Relaxed structures: Pmc21 InGaN2(100) [wurtzite (11-20)] on Imma Zn2SnO4(101) [spinel (111)]

2 cells of InGaN2(100) on 2 of Zn2SnO4(101), with [010] along [1-1-1]; the film is strained by +4.8% and −1.7% in the plane and −1.1% along its normal. The learned potential PET-MAD placed the film on the substrate, for up to three pairs of terminations. DFT then relaxed up to 6 Å on each side of the interface, with the rest of the substrate held and the rest of the film rigid, and the same atoms of each slab alone.

The strained slab of Pmc21 InGaN2(100) [wurtzite (11-20)] alone (28 Ga, 28 In and 56 N atoms), relaxed in r2SCAN+rVV10:
112
Lattice="-2.939 5.3651 0 -9.2958 -5.3651 0 0 0 34.56" pbc="T T F"
N -7.967 -2.697 6.578
N -3.319 -0.015 6.578
N -6.694 0.525 6.592
N -2.046 3.208 6.592
In -9.829 -3.607 6.654
In -5.181 -0.924 6.654
In -8.407 -0.647 6.652
In -3.759 2.035 6.652
Ga -7.022 -3.31 8.146
N -5.273 -2.46 8.133
Ga -11.348 -1.01 8.148
Ga -2.374 -0.627 8.146
N -9.743 0.102 8.133
N -0.626 0.222 8.133
Ga -6.7 1.673 8.148
N -5.095 2.785 8.133
In -9.857 -3.755 9.822
N -7.945 -2.712 9.836
In -5.21 -1.072 9.822
In -8.536 -0.581 9.819
N -3.297 -0.03 9.836
N -6.68 0.571 9.84
In -3.888 2.101 9.819
N -2.032 3.254 9.84
Ga -7.013 -3.317 11.467
N -5.276 -2.44 11.467
Ga -11.341 -0.988 11.466
Ga -2.365 -0.634 11.467
N -9.721 0.093 11.466
N -0.628 0.243 11.467
Ga -6.694 1.695 11.466
N -5.073 2.776 11.466
In -9.852 -3.751 13.119
N -7.942 -2.708 13.119
In -5.204 -1.069 13.119
In -8.526 -0.576 13.119
N -3.294 -0.026 13.119
N -6.67 0.571 13.119
In -3.878 2.106 13.119
N -2.022 3.254 13.119
Ga -7.013 -3.317 14.771
N -5.276 -2.44 14.772
Ga -11.341 -0.988 14.771
Ga -2.365 -0.634 14.771
N -9.721 0.093 14.771
N -0.628 0.243 14.772
Ga -6.694 1.695 14.771
N -5.073 2.776 14.771
In -9.852 -3.751 16.424
N -7.942 -2.708 16.423
In -5.204 -1.069 16.424
In -8.526 -0.576 16.423
N -3.294 -0.026 16.423
N -6.67 0.571 16.423
In -3.878 2.106 16.423
N -2.022 3.254 16.423
Ga -7.013 -3.317 18.075
N -5.276 -2.44 18.076
Ga -11.341 -0.988 18.075
Ga -2.365 -0.634 18.075
N -9.721 0.093 18.075
N -0.628 0.243 18.076
Ga -6.694 1.695 18.075
N -5.073 2.776 18.075
In -9.852 -3.751 19.728
N -7.942 -2.708 19.727
In -5.204 -1.069 19.728
In -8.526 -0.576 19.727
N -3.294 -0.026 19.727
N -6.67 0.571 19.728
In -3.878 2.106 19.727
N -2.022 3.254 19.728
Ga -7.013 -3.317 21.38
N -5.276 -2.44 21.38
Ga -11.341 -0.988 21.38
Ga -2.365 -0.634 21.38
N -9.721 0.093 21.379
N -0.628 0.243 21.38
Ga -6.694 1.695 21.38
N -5.073 2.776 21.379
In -9.852 -3.751 23.032
N -7.942 -2.708 23.032
In -5.204 -1.069 23.032
In -8.526 -0.576 23.032
N -3.294 -0.026 23.032
N -6.67 0.571 23.032
In -3.878 2.106 23.032
N -2.022 3.254 23.032
Ga -6.995 -3.328 24.64
Ga -11.341 -0.973 24.642
Ga -2.347 -0.646 24.64
Ga -6.693 1.709 24.642
N -5.274 -2.419 24.7
N -9.7 0.081 24.698
N -0.626 0.264 24.7
N -5.052 2.763 24.698
N -7.965 -2.729 26.298
N -3.317 -0.046 26.298
N -6.696 0.565 26.304
N -2.048 3.247 26.304
In -9.89 -3.727 26.415
In -5.242 -1.044 26.415
In -8.521 -0.625 26.408
In -3.873 2.058 26.408
Ga -6.833 -3.489 27.667
Ga -2.186 -0.807 27.667
Ga -11.388 -0.742 27.67
Ga -6.74 1.941 27.67
N -5.346 -2.465 27.996
N -9.764 0.054 27.989
N -0.698 0.217 27.996
N -5.116 2.736 27.989

The interface (28 Ga, 28 In, 56 N, 80 O, 20 Sn and 40 Zn atoms), relaxed in r2SCAN+rVV10:
252
Lattice="-2.939 5.3651 0 -9.2958 -5.3651 0 0 0 60.48" pbc="T T F"
Zn -8.636 -0.339 6.896
Zn -8.955 -3.844 7.731
Zn -5.716 1.658 7.708
O -8.888 -1.935 7.813
O -10.181 0.592 7.788
O -7.394 0.719 7.778
O -4.175 0.649 7.917
O -5.74 3.475 7.9
O -5.854 -1.99 8.049
O -1.223 0.619 7.953
O -2.545 3.327 7.988
Zn -4.16 4.213 8.874
Sn -4.255 -1.083 8.989
Sn -2.668 1.545 8.993
Sn -10.418 -1.152 9.086
Sn -8.783 1.63 9.068
Zn -7.268 -1.124 9.235
O -8.858 -0.188 10.125
O -10.462 -2.86 10.235
O -11.836 -0.321 10.245
O -2.789 -0.178 10.196
O -7.302 2.487 10.222
O -4.04 2.52 10.207
O -7.276 -2.903 10.252
O -5.735 -0.325 10.264
Zn -5.608 1.558 10.842
Zn -8.883 -3.858 10.873
Zn -5.777 -1.985 11.526
Zn -2.704 3.379 11.488
Zn -8.966 -0.125 12.215
Zn -2.848 -0.125 12.215
O -8.915 -3.779 12.834
O -10.571 -1.108 12.823
O -7.317 -1.101 12.827
O -4.454 -1.108 12.823
O -5.736 1.586 12.834
O -8.874 1.756 12.823
O -2.757 1.756 12.823
O -4.139 4.264 12.827
Zn -10.49 -2.845 13.982
Sn -7.432 -2.845 13.982
Sn -11.96 -0.163 13.982
Sn -5.843 -0.163 13.982
Zn -7.312 2.52 13.982
Sn -4.253 2.52 13.982
O -8.928 -2.082 15.14
O -5.949 -1.912 15.13
O -10.485 0.775 15.136
O -7.231 0.782 15.14
O -4.368 0.775 15.136
O -1.114 0.782 15.14
O -5.75 3.283 15.14
O -2.77 3.453 15.13
Zn -8.837 -0.201 15.749
Zn -2.72 -0.201 15.749
Zn -9.027 -3.712 16.443
Zn -5.848 1.653 16.443
Zn -6.038 -1.859 17.138
Zn -2.86 3.506 17.138
O -7.644 -2.842 17.746
O -12.065 0.022 17.746
O -5.947 0.022 17.746
O -4.466 2.523 17.746
O -10.508 -2.835 17.751
O -8.927 -0.148 17.757
O -2.809 -0.148 17.757
O -7.329 2.53 17.751
Sn -9.033 -1.897 18.905
Zn -10.502 0.786 18.905
Sn -7.444 0.786 18.905
Zn -4.385 0.786 18.905
Sn -1.326 0.786 18.905
Sn -5.854 3.468 18.905
O -9.139 -3.646 20.053
O -10.421 -0.952 20.064
O -7.558 -0.959 20.059
O -4.304 -0.952 20.064
O -8.94 1.549 20.064
O -2.822 1.549 20.064
O -5.96 1.719 20.053
O -4.379 4.406 20.059
Zn -5.91 -1.935 20.672
Zn -2.731 3.43 20.672
Zn -9.039 -0.081 21.366
Zn -2.921 -0.081 21.366
Zn -9.229 -3.593 22.061
Zn -6.05 1.772 22.061
O -5.999 -1.882 22.68
O -9.137 -1.712 22.669
O -3.02 -1.712 22.669
O -10.52 0.796 22.674
O -7.656 0.789 22.669
O -4.402 0.796 22.674
O -1.538 0.789 22.669
O -2.821 3.483 22.68
Sn -10.634 -0.949 23.828
Zn -7.575 -0.949 23.828
Sn -4.516 -0.949 23.828
Sn -9.044 1.734 23.828
Sn -2.927 1.734 23.828
Zn -4.397 4.417 23.828
O -10.748 -2.693 24.982
O -7.494 -2.686 24.987
O -12.13 -0.185 24.987
O -6.013 -0.185 24.987
O -9.151 -0.015 24.976
O -3.033 -0.015 24.976
O -7.57 2.672 24.982
O -4.316 2.679 24.987
Zn -5.91 1.702 25.528
Zn -9.112 -3.67 25.713
Zn -6.175 -1.852 26.274
Zn -2.835 3.557 26.332
Zn -9.271 0.035 26.944
Zn -3.069 0.067 26.94
O -4.678 -0.975 27.478
O -5.97 1.742 27.52
O -6.282 -3.457 27.632
O -7.609 -0.967 27.613
O -10.829 -0.893 27.646
O -2.948 1.907 27.57
O -4.419 4.466 27.602
O -9.235 -3.552 27.752
Sn -6.054 -0.035 28.616
Zn -7.562 2.677 28.553
Sn -4.466 2.673 28.661
Sn -0.009 0.012 28.837
Sn -7.709 -2.654 28.931
Zn -1.475 2.686 29.096
O -7.489 0.961 29.703
Zn -9.147 0.12 29.81
O -4.617 0.911 29.76
O -3.09 3.594 29.815
O -7.852 -4.41 29.949
O -6.086 -1.694 29.879
O -6.031 3.285 29.894
O -9.168 -1.74 30.016
O -1.364 0.856 30.125
Zn -3.068 -0.194 30.315
Zn -6.244 1.713 30.979
N -7.55 -2.558 32.234
N -10.796 -2.47 32.239
Ga -9.161 -1.672 32.234
Ga -6.057 -1.539 32.194
Ga -1.322 1.061 32.182
N -2.948 0.058 32.256
N -6.03 0.388 32.334
Ga -4.357 1.11 32.762
In -7.691 -3.987 33.728
N -4.949 -2.273 33.738
In -3.002 -1.355 33.825
N -9.193 -0.276 33.765
N -0.314 0.371 33.771
In -7.43 0.937 33.845
In -2.605 3.671 33.78
N -4.441 2.5 33.996
Ga -5.921 -1.712 35.449
Ga -1.244 0.984 35.445
N -7.628 -2.614 35.452
N -10.772 -2.44 35.49
Ga -9.149 -1.384 35.466
N -2.983 0.081 35.456
N -6.143 0.247 35.459
Ga -4.503 1.295 35.58
In -7.705 -3.955 37.116
N -4.967 -2.316 37.115
In -3.057 -1.273 37.116
N -9.178 -0.23 37.116
N -0.319 0.366 37.115
In -7.322 0.917 37.116
N -4.53 2.452 37.116
In -2.674 3.6 37.116
N -7.633 -2.584 38.768
N -10.775 -2.435 38.767
Ga -5.896 -1.707 38.768
Ga -9.154 -1.354 38.767
N -2.985 0.098 38.768
N -6.127 0.248 38.767
Ga -1.249 0.975 38.768
Ga -4.506 1.329 38.767
In -7.705 -3.955 40.42
N -4.967 -2.316 40.42
In -3.057 -1.273 40.42
N -9.178 -0.23 40.42
N -0.319 0.366 40.42
In -7.322 0.917 40.42
N -4.53 2.452 40.42
In -2.674 3.6 40.42
N -7.633 -2.584 42.073
N -10.775 -2.435 42.072
Ga -5.896 -1.707 42.072
Ga -9.154 -1.354 42.072
N -2.985 0.098 42.073
N -6.127 0.248 42.072
Ga -1.249 0.975 42.072
Ga -4.506 1.329 42.072
In -7.705 -3.955 43.725
N -4.967 -2.316 43.724
In -3.057 -1.273 43.725
N -9.178 -0.23 43.724
N -0.319 0.366 43.724
In -7.322 0.917 43.724
N -4.53 2.452 43.724
In -2.674 3.6 43.724
N -7.633 -2.584 45.377
N -10.775 -2.435 45.376
Ga -5.896 -1.707 45.376
Ga -9.154 -1.354 45.376
N -2.985 0.098 45.377
N -6.127 0.248 45.376
Ga -1.249 0.975 45.376
Ga -4.506 1.329 45.376
In -7.705 -3.955 47.029
N -4.967 -2.316 47.028
In -3.057 -1.273 47.029
N -9.178 -0.23 47.029
N -0.319 0.366 47.028
In -7.322 0.917 47.029
N -4.53 2.452 47.029
In -2.674 3.6 47.029
N -7.633 -2.584 48.681
N -10.775 -2.435 48.68
Ga -5.896 -1.707 48.681
Ga -9.154 -1.354 48.681
N -2.985 0.098 48.681
N -6.127 0.248 48.68
Ga -1.249 0.975 48.681
Ga -4.506 1.329 48.681
In -7.704 -3.955 50.318
N -4.97 -2.315 50.322
In -3.056 -1.273 50.318
N -9.174 -0.232 50.317
N -0.322 0.367 50.322
In -7.316 0.919 50.321
N -4.526 2.451 50.317
In -2.668 3.601 50.321
N -7.636 -2.57 52.015
N -10.755 -2.441 52.015
Ga -5.89 -1.714 52.008
Ga -9.148 -1.335 52.005
N -2.988 0.113 52.015
N -6.107 0.242 52.015
Ga -1.242 0.969 52.008
Ga -4.5 1.348 52.005
In -7.726 -4.122 53.473
In -3.078 -1.439 53.473
In -7.455 0.997 53.479
In -2.807 3.679 53.479
N -4.945 -2.318 53.583
N -9.145 -0.193 53.569
N -0.297 0.365 53.583
N -4.498 2.49 53.569

The strained slab of Pmc21 InGaN2(100) [wurtzite (11-20)] alone (28 Ga, 28 In and 56 N atoms), relaxed in r2SCAN+rVV10:
112
Lattice="-2.939 5.3651 0 -9.2958 -5.3651 0 0 0 34.56" pbc="T T F"
N -7.573 -2.57 6.566
N -10.745 -2.406 6.577
N -2.925 0.112 6.566
N -6.097 0.277 6.577
Ga -9.121 -1.615 6.893
Ga -6.089 -1.546 6.896
Ga -4.473 1.068 6.893
Ga -1.442 1.137 6.896
In -7.672 -3.987 8.147
In -3.024 -1.305 8.147
In -7.334 0.957 8.156
In -2.686 3.639 8.156
N -4.943 -2.304 8.267
N -9.155 -0.232 8.261
N -0.295 0.379 8.267
N -4.507 2.451 8.261
N -7.638 -2.609 9.865
N -10.799 -2.433 9.867
Ga -5.917 -1.704 9.916
Ga -9.159 -1.378 9.916
N -2.99 0.073 9.865
N -6.151 0.25 9.867
Ga -1.269 0.979 9.916
Ga -4.511 1.305 9.916
In -7.708 -3.962 11.529
N -4.97 -2.323 11.528
In -3.06 -1.28 11.529
N -9.181 -0.237 11.529
N -0.322 0.36 11.528
In -7.325 0.911 11.528
N -4.533 2.445 11.529
In -2.677 3.593 11.528
N -7.636 -2.591 13.181
N -10.778 -2.441 13.18
Ga -5.9 -1.714 13.181
Ga -9.158 -1.361 13.18
N -2.988 0.091 13.181
N -6.13 0.241 13.18
Ga -1.252 0.969 13.181
Ga -4.51 1.322 13.18
In -7.708 -3.962 14.833
N -4.97 -2.323 14.832
In -3.06 -1.28 14.833
N -9.181 -0.237 14.833
N -0.322 0.36 14.832
In -7.325 0.911 14.833
N -4.533 2.445 14.833
In -2.677 3.593 14.833
N -7.636 -2.591 16.486
N -10.778 -2.441 16.485
Ga -5.9 -1.714 16.485
Ga -9.158 -1.361 16.485
N -2.988 0.091 16.486
N -6.13 0.241 16.485
Ga -1.252 0.969 16.485
Ga -4.51 1.322 16.485
In -7.708 -3.962 18.138
N -4.97 -2.323 18.137
In -3.06 -1.28 18.138
N -9.181 -0.237 18.137
N -0.322 0.36 18.137
In -7.325 0.911 18.137
N -4.533 2.445 18.137
In -2.677 3.593 18.137
N -7.636 -2.591 19.79
N -10.778 -2.441 19.789
Ga -5.9 -1.714 19.789
Ga -9.158 -1.361 19.789
N -2.988 0.091 19.79
N -6.13 0.241 19.789
Ga -1.252 0.969 19.789
Ga -4.51 1.322 19.789
In -7.708 -3.962 21.442
N -4.97 -2.323 21.441
In -3.06 -1.28 21.442
N -9.181 -0.237 21.442
N -0.322 0.36 21.441
In -7.325 0.911 21.441
N -4.533 2.445 21.442
In -2.677 3.593 21.441
N -7.636 -2.591 23.094
N -10.778 -2.441 23.093
Ga -5.9 -1.714 23.094
Ga -9.158 -1.361 23.093
N -2.988 0.091 23.094
N -6.13 0.241 23.093
Ga -1.252 0.969 23.094
Ga -4.51 1.322 23.093
In -7.707 -3.962 24.73
N -4.973 -2.322 24.734
In -3.06 -1.279 24.73
N -9.177 -0.239 24.73
N -0.325 0.36 24.734
In -7.319 0.912 24.733
N -4.529 2.444 24.73
In -2.671 3.595 24.733
N -7.639 -2.577 26.428
N -10.758 -2.448 26.428
Ga -5.893 -1.721 26.421
Ga -9.151 -1.342 26.418
N -2.991 0.106 26.428
N -6.111 0.235 26.428
Ga -1.246 0.962 26.421
Ga -4.503 1.341 26.418
In -7.729 -4.128 27.886
In -3.081 -1.446 27.886
In -7.458 0.99 27.891
In -2.81 3.673 27.891
N -4.948 -2.325 27.996
N -9.149 -0.2 27.982
N -0.3 0.358 27.996
N -4.501 2.483 27.982
